Relaxed surfaces of SnMnNiCo (F-43m)

Miller indices refer to the conventional cell with roughly a = 6.0 Å. A slab's termination, or an adsorbate's site, needn't be the most stable one. Unless it was free, the lattice is the bulk crystal's, which may come from another functional.

A (110) slab (4 Co, 4 Mn, 4 Ni and 4 Sn atoms, net moment 21 μB), relaxed in RPBE:
16
Lattice="4.3197 0 0 0 6.109 0 0 0 20.7596" pbc="T T F"
Sn 0 0.004 6.866
Mn 0 3.069 7.171
Ni 2.16 1.433 7.33
Co 2.16 4.689 7.318
Co 0 1.462 9.235
Sn 2.16 3.054 9.317
Ni 0 4.634 9.254
Mn 2.16 6.091 9.375
Sn 0 0 11.443
Mn 0 3.036 11.384
Ni 2.16 1.579 11.506
Co 2.16 4.516 11.525
Co 0 1.634 13.441
Ni 0 4.487 13.429
Mn 2.16 0.015 13.589
Sn 2.16 3.059 13.893

A (110) slab with C added as an adsorbate (1 C, 8 Co, 8 Mn, 8 Ni and 8 Sn atoms, net moment 41 μB), relaxed in RPBE with the first 16 atoms held:
33
Lattice="4.3197 6.109 0 -4.3197 6.109 0 0 0 20.7596" pbc="T T F"
Sn 0 0.004 5.616
Sn 0 6.113 5.616
Mn 0 3.069 5.921
Mn 0 9.178 5.921
Co -2.16 4.689 6.068
Co 2.16 4.689 6.068
Ni -2.16 7.542 6.08
Ni 2.16 7.542 6.08
Co 0 1.462 7.985
Ni 0 4.634 8.004
Co 0 7.571 7.985
Ni 0 10.743 8.004
Sn -2.16 3.054 8.067
Sn 2.16 3.054 8.067
Mn -2.16 6.091 8.125
Mn 2.16 6.091 8.125
Mn 0 3.002 10.147
Mn 0 9.195 10.133
Sn 0 0 10.191
Sn 0 6.11 10.154
Co -2.134 4.527 10.301
Co 2.134 4.527 10.301
Ni -2.134 7.681 10.283
Ni 2.134 7.681 10.283
Co 0 1.545 12.219
Ni 0 10.666 12.211
Ni 0 4.376 12.286
Co 0 7.831 12.261
Mn -2.062 6.103 12.427
Mn 2.062 6.103 12.427
Sn -2.16 9.14 12.627
Sn 2.16 9.14 12.627
C 0 6.142 12.79

A (110) slab with O added as an adsorbate (8 Co, 8 Mn, 8 Ni, 1 O and 8 Sn atoms, net moment 42.1 μB), relaxed in RPBE with the first 16 atoms held:
33
Lattice="4.3197 6.109 0 -4.3197 6.109 0 0 0 20.7596" pbc="T T F"
Sn 0 0.004 5.616
Sn 0 6.113 5.616
Mn 0 3.069 5.921
Mn 0 9.178 5.921
Co -2.16 4.689 6.068
Co 2.16 4.689 6.068
Ni -2.16 7.542 6.08
Ni 2.16 7.542 6.08
Co 0 1.462 7.985
Ni 0 4.634 8.004
Co 0 7.571 7.985
Ni 0 10.743 8.004
Sn -2.16 3.054 8.067
Sn 2.16 3.054 8.067
Mn -2.16 6.091 8.125
Mn 2.16 6.091 8.125
Mn -0.003 3.008 10.144
Sn -0.003 6.107 10.144
Mn -0.003 9.182 10.144
Sn 4.317 6.107 10.212
Co -2.144 4.537 10.289
Co 2.137 4.537 10.29
Ni -2.144 7.67 10.275
Ni 2.137 7.67 10.275
Co -0.01 1.579 12.219
Ni -0.009 4.381 12.194
Co -0.009 7.82 12.207
Ni -0.01 10.643 12.213
Mn -2.017 6.119 12.482
Mn 2.002 6.119 12.482
Sn 2.159 3.053 12.615
Sn 2.142 9.163 12.615
O -0.009 6.137 13.137

A (110) slab (8 Co, 8 Mn, 8 Ni and 8 Sn atoms, net moment 42.1 μB), relaxed in RPBE with the first 16 atoms held:
32
Lattice="4.3197 6.109 0 -4.3197 6.109 0 0 0 20.7596" pbc="T T F"
Sn 0 0.004 5.616
Sn 0 6.113 5.616
Mn 0 3.069 5.921
Mn 0 9.178 5.921
Co -2.16 4.689 6.068
Co 2.16 4.689 6.068
Ni -2.16 7.542 6.08
Ni 2.16 7.542 6.08
Co 0 1.462 7.985
Ni 0 4.634 8.004
Co 0 7.571 7.985
Ni 0 10.743 8.004
Sn -2.16 3.054 8.067
Sn 2.16 3.054 8.067
Mn -2.16 6.091 8.125
Mn 2.16 6.091 8.125
Mn 0 3.037 10.134
Mn 0 9.146 10.135
Sn 0 -0.001 10.194
Sn 0 6.108 10.195
Co -2.16 4.514 10.276
Co 2.159 4.514 10.276
Ni -2.16 7.693 10.259
Ni 2.159 7.693 10.259
Co -0.002 1.636 12.19
Ni -0.001 4.485 12.182
Co -0.002 7.745 12.192
Ni -0.001 10.595 12.182
Mn -2.162 6.124 12.341
Mn 2.159 6.124 12.341
Sn -2.162 3.06 12.646
Sn 2.158 3.06 12.646
